Relaxed crystal structures

BaAc5Te8 (I-4), relaxed in r2SCAN+rVV10:
{"group": "I-4", "cell": {"a": 10.026, "c": 10.005}, "sites": [["Ba", "2a", 0, 0, 0], ["Ac", "2c", 0, 0.5, 0.25], ["Ac", "8g", 0.1261, 0.2511, 0.6276], ["Te", "8g", 0.0759, 0.1763, 0.3048], ["Te", "8g", 0.0773, 0.3303, 0.9512]]}

BaAc2Te4 (I-42d), relaxed in r2SCAN+rVV10:
{"group": "I-42d", "cell": {"a": 10.099, "c": 10.057}, "sites": [["Ba", "4a", 0, 0, 0], ["Ac", "8d", 0.3714, 0.25, 0.125], ["Te", "16e", 0.0775, 0.1711, 0.3053]]}

KAcTe2 (R-3m), relaxed in r2SCANh:
{"group": "R-3m", "cell": {"a": 4.849, "c": 24.589}, "sites": [["K", "3a", 0, 0, 0], ["Ac", "3b", 0, 0, 0.5], ["Te", "6c", 0, 0, 0.2416]]}

KAc2AsTe2 (P-3m1), relaxed in r2SCAN+rVV10:
{"group": "P-3m1", "cell": {"a": 4.688, "c": 11.932}, "sites": [["K", "1a", 0, 0, 0], ["As", "1b", 0, 0, 0.5], ["Te", "2d", "1/3", "2/3", 0.1881], ["Ac", "2d", "1/3", "2/3", 0.6519]]}

KAcTe2 (Fd-3m), relaxed in r2SCAN+rVV10:
{"group": "Fd-3m", "origin": 2, "cell": {"a": 13.749}, "sites": [["K", "16c", 0, 0, 0], ["Ac", "16d", 0.5, 0.5, 0.5], ["Te", "32e", 0.2569, 0.2569, 0.2569]]}

CsAcTe2 (Fd-3m), relaxed in r2SCAN+rVV10:
{"group": "Fd-3m", "origin": 2, "cell": {"a": 14.263}, "sites": [["Cs", "16c", 0, 0, 0], ["Ac", "16d", 0.5, 0.5, 0.5], ["Te", "32e", 0.2646, 0.2646, 0.2646]]}

CsAcTe2 (P63/mmc), relaxed in r2SCAN+rVV10:
{"group": "P6_3/mmc", "cell": {"a": 4.863, "c": 17.817}, "sites": [["Ac", "2a", 0, 0, 0], ["Cs", "2d", "1/3", "2/3", 0.75], ["Te", "4f", "1/3", "2/3", 0.1026]]}
